Relaxed point defects in CuGa2Rh3 (P-3m1)

Each is one defect in a periodic cell, named by the atoms that it adds and removes. Nearby atoms may have rearranged, and its site needn't be the most stable one. Unless it was free, the lattice is the bulk crystal's, which may come from another functional.

One Ga vacancy (Cu12Ga23Rh36), relaxed in r2SCAN:
71
Lattice="8.4068 0 -5.1771 -4.2034 7.2805 -5.1771 4.2034 7.2805 5.1771" pbc="T T T"
Rh 6.293 3.652 -7.762
Rh 4.197 7.283 -7.775
Ga 2.141 8.524 -6.851
Ga 6.259 8.513 -6.851
Ga 4.189 4.891 -6.83
Rh 2.073 6.086 -6.088
Rh 6.306 6.071 -6.094
Rh 4.203 9.707 -6.079
Cu 8.4 0.021 -5.16
Cu 6.327 3.636 -5.16
Cu 2.097 3.651 -5.178
Cu -0.042 7.291 -5.162
Cu 4.198 7.285 -5.189
Cu 6.304 10.914 -5.189
Rh -0.01 4.849 -4.252
Rh 4.205 4.861 -4.28
Rh 2.088 8.49 -4.269
Rh 6.316 8.484 -4.269
Rh 4.207 12.148 -4.269
Rh 8.4 12.132 -4.28
Rh 6.346 1.245 -4.249
Rh 8.413 4.803 -4.249
Rh -2.149 8.514 -4.249
Ga 4.203 9.707 -3.559
Ga 4.219 2.429 -3.546
Ga -2.111 6.08 -3.546
Ga 2.1 6.067 -3.541
Ga 6.325 6.059 -3.545
Ga -0.017 9.695 -3.545
Ga 8.408 9.705 -3.541
Ga 6.303 13.369 -3.545
Rh 4.197 0.008 -2.577
Rh 2.118 3.645 -2.585
Rh 6.311 3.645 -2.598
Rh -0.004 7.271 -2.577
Rh 4.214 7.282 -2.596
Rh 8.417 7.282 -2.577
Rh 2.097 10.911 -2.596
Rh 6.298 10.93 -2.596
Ga 4.243 4.848 -1.653
Ga 8.413 4.804 -1.674
Ga -0.025 12.103 -1.653
Ga 2.089 1.216 -1.619
Ga 0.004 4.842 -1.619
Ga 2.108 8.485 -1.637
Ga 6.31 8.504 -1.637
Ga 10.517 8.504 -1.619
Ga 4.192 12.133 -1.637
Rh 0 2.427 -0.871
Rh 4.206 2.424 -0.917
Rh 2.125 6.055 -0.923
Rh 6.336 6.083 -0.911
Rh 10.505 6.066 -0.917
Rh -0.002 9.673 -0.911
Rh 4.203 9.707 -0.906
Rh 8.406 9.733 -0.923
Rh 2.08 13.334 -0.923
Cu 2.087 3.624 0.017
Cu 6.311 3.642 -0.012
Cu 0.012 7.239 0.015
Cu 4.215 7.279 -0.001
Cu 8.436 7.312 0.015
Cu 2.094 10.911 -0.001
Rh 4.209 4.849 0.898
Rh 2.111 8.488 0.925
Rh 6.306 8.505 0.925
Ga 2.095 6.052 1.631
Ga 6.306 6.069 1.636
Ga 4.203 9.707 1.683
Rh 2.103 3.633 2.579
Rh 4.199 7.264 2.592
